Relaxed surfaces of MnAuHg (I4mm)

Miller indices refer to the conventional cell with roughly a = 3.5 Å, c = 8.9 Å. A slab's termination, or an adsorbate's site, needn't be the most stable one. Unless it was free, the lattice is the bulk crystal's, which may come from another functional.

A (110) slab (4 Au, 4 Hg and 4 Mn atoms, net moment 17.5 μB), relaxed in RPBE:
12
Lattice="5.037 0 0 -2.5185 4.5311 0 0 0 21.8355" pbc="T T F"
Hg 2.518 1.62 6.639
Au 0 3.215 7.092
Mn 2.518 4.48 7.233
Mn 2.518 0.004 9.539
Hg 0 1.565 9.626
Au 2.518 3.162 9.705
Au 0 3.162 12.131
Hg 2.518 1.565 12.21
Mn 0 0.004 12.296
Mn 0 4.48 14.602
Au 2.518 3.215 14.744
Hg 0 1.62 15.197

A (110) slab with O added as an adsorbate (12 Au, 12 Hg, 12 Mn and 1 O atoms, net moment 52.8 μB), relaxed in RPBE with the first 18 atoms held:
37
Lattice="-7.5555 4.5311 0 -7.5555 -4.5311 0 0 0 21.8355" pbc="T T F"
Hg -10.074 -2.911 5.389
Hg -5.037 -2.911 5.389
Hg -7.555 1.62 5.389
Au -12.592 -1.316 5.842
Au -7.555 -1.316 5.842
Au -2.518 -1.316 5.842
Mn -10.074 -0.051 5.983
Mn -5.037 -0.051 5.983
Mn -7.555 4.48 5.983
Mn -12.592 0.004 8.289
Mn -7.555 0.004 8.289
Mn -2.518 0.004 8.289
Hg -7.555 -2.966 8.376
Hg -10.074 1.565 8.376
Hg -5.037 1.565 8.376
Au -10.074 -1.369 8.455
Au -5.037 -1.369 8.455
Au -7.555 3.162 8.455
Hg -10.075 -2.975 10.919
Au -12.595 -1.353 10.872
Au -7.548 -1.393 10.902
Au -2.53 -1.393 10.902
Hg -7.559 1.556 10.918
Mn -7.561 -4.524 11.013
Hg -5.039 -2.972 10.986
Mn -10.073 0.007 11.012
Mn -5.039 -0.014 11.042
Mn -7.569 -0.056 13.326
Mn -2.503 -0.059 13.326
Au -10.067 -1.29 13.447
Mn -12.591 -0.12 13.448
Au -7.56 3.238 13.447
Au -5.037 -1.198 13.474
Hg -5.035 1.626 13.866
Hg -7.77 -2.952 14.212
Hg -9.855 1.579 14.221
O -12.587 1.333 14.522

A (110) slab (12 Au, 12 Hg and 12 Mn atoms, net moment 53.1 μB), relaxed in RPBE with the first 18 atoms held:
36
Lattice="-7.5555 4.5311 0 -7.5555 -4.5311 0 0 0 21.8355" pbc="T T F"
Hg -10.074 -2.911 5.389
Hg -5.037 -2.911 5.389
Hg -7.555 1.62 5.389
Au -12.592 -1.316 5.842
Au -7.555 -1.316 5.842
Au -2.518 -1.316 5.842
Mn -10.074 -0.051 5.983
Mn -5.037 -0.051 5.983
Mn -7.555 4.48 5.983
Mn -12.592 0.004 8.289
Mn -7.555 0.004 8.289
Mn -2.518 0.004 8.289
Hg -7.555 -2.966 8.376
Hg -10.074 1.565 8.376
Hg -5.037 1.565 8.376
Au -10.074 -1.369 8.455
Au -5.037 -1.369 8.455
Au -7.555 3.162 8.455
Au -12.586 -1.356 10.873
Au -7.55 -1.36 10.882
Au -2.512 -1.36 10.881
Hg -10.068 -2.961 10.962
Hg -5.03 -2.961 10.953
Mn -10.068 -0.011 11.045
Mn -5.031 -0.005 11.035
Hg -7.547 1.57 10.962
Mn -7.551 4.52 11.045
Mn -12.581 -0.056 13.362
Mn -2.511 -0.05 13.365
Mn -7.541 -0.05 13.364
Au -10.061 -1.331 13.517
Au -5.026 -1.327 13.5
Au -7.546 3.199 13.517
Hg -7.541 -2.928 13.954
Hg -10.069 1.604 13.955
Hg -5.026 1.61 13.963
